Relaxed surfaces of Si2Te (Cmcm)

Miller indices refer to the conventional cell with roughly a = 4.0 Å, b = 20.8 Å, c = 3.9 Å. A slab's termination, or an adsorbate's site, needn't be the most stable one. Unless it was free, the lattice is the bulk crystal's, which may come from another functional.

A (010) slab with C added as an adsorbate (1 C, 8 Si and 4 Te atoms), relaxed in RPBE with the first 6 atoms held:
13
Lattice="3.8265 3.9742 0 -3.8265 3.9742 0 0 0 21.5984" pbc="T T F"
Te -0.957 3.974 5.843
Te 2.87 3.974 5.843
Si -2.87 3.974 7.518
Si 0.957 3.974 7.518
Si 0.957 1.987 8.85
Si 0.957 5.961 8.85
Si -0.957 5.961 10.003
Si -0.957 1.987 10.506
C -0.957 5.961 11.769
Si 2.87 3.73 12.341
Si -0.957 4.219 12.341
Te -2.87 3.974 14.05
Te 0.957 3.974 14.05

A (010) slab (8 Si and 4 Te atoms), relaxed in RPBE with the first 6 atoms held:
12
Lattice="3.8265 3.9742 0 -3.8265 3.9742 0 0 0 21.5984" pbc="T T F"
Te -0.957 3.974 5.843
Te 2.87 3.974 5.843
Si -2.87 3.974 7.518
Si 0.957 3.974 7.518
Si 0.957 1.987 8.85
Si 0.957 5.961 8.85
Si -0.957 1.987 10.247
Si -0.957 5.961 10.247
Si -0.957 3.974 11.578
Si 2.87 3.974 11.578
Te -2.87 3.974 13.254
Te 0.957 3.974 13.254

A (010) slab with O added as an adsorbate (1 O, 8 Si and 4 Te atoms), relaxed in RPBE with the first 6 atoms held:
13
Lattice="3.8265 3.9742 0 -3.8265 3.9742 0 0 0 21.5984" pbc="T T F"
Te -0.957 3.974 5.843
Te 2.87 3.974 5.843
Si -2.87 3.974 7.518
Si 0.957 3.974 7.518
Si 0.957 1.987 8.85
Si 0.957 5.961 8.85
Si -0.957 2.089 10.189
Si -0.957 5.746 10.301
O 2.87 4.744 11.151
Si -0.957 3.82 11.717
Si 2.87 3.364 11.999
Te -2.748 3.347 13.497
Te 0.834 3.347 13.497

A (010) slab with CO added as an adsorbate (1 C, 1 O, 8 Si and 4 Te atoms), relaxed in RPBE with the first 6 atoms held:
14
Lattice="3.8265 3.9742 0 -3.8265 3.9742 0 0 0 21.5984" pbc="T T F"
Te -0.957 3.974 5.843
Te 2.87 3.974 5.843
Si -2.87 3.974 7.518
Si 0.957 3.974 7.518
Si 0.957 1.987 8.85
Si 0.957 5.961 8.85
Si -0.957 1.987 10.248
Si -0.957 5.961 10.248
Si -0.957 3.974 11.58
Si 2.87 3.974 11.578
Te -2.872 3.98 13.255
Te 0.958 3.98 13.255
C -0.957 5.668 17.698
O -0.957 6.529 18.445

A (010) slab with H added as an adsorbate (1 H, 8 Si and 4 Te atoms), relaxed in RPBE with the first 6 atoms held:
13
Lattice="3.8265 3.9742 0 -3.8265 3.9742 0 0 0 21.5984" pbc="T T F"
Te -0.957 3.974 5.843
Te 2.87 3.974 5.843
Si -2.87 3.974 7.518
Si 0.957 3.974 7.518
Si 0.957 1.987 8.85
Si 0.957 5.961 8.85
Si -0.951 1.978 10.232
Si -0.962 5.953 10.232
Si -0.902 3.966 11.528
Si 2.815 3.966 11.528
Te 0.957 4.085 13.333
H 0.957 1.674 13.405
Te -2.87 3.895 13.352

A (010) slab with H added as an adsorbate (1 H, 8 Si and 4 Te atoms), relaxed in RPBE with the first 6 atoms held:
13
Lattice="3.8265 3.9742 0 -3.8265 3.9742 0 0 0 21.5984" pbc="T T F"
Te -0.957 3.974 5.843
Te 2.87 3.974 5.843
Si -2.87 3.974 7.518
Si 0.957 3.974 7.518
Si 0.957 1.987 8.85
Si 0.957 5.961 8.85
Si -0.956 1.892 10.246
Si -0.956 6.056 10.246
Si -1.087 3.974 11.334
Si 2.673 3.974 11.842
H -2.477 3.974 11.886
Te 0.538 3.974 13.277
Te -3.781 3.974 14.047
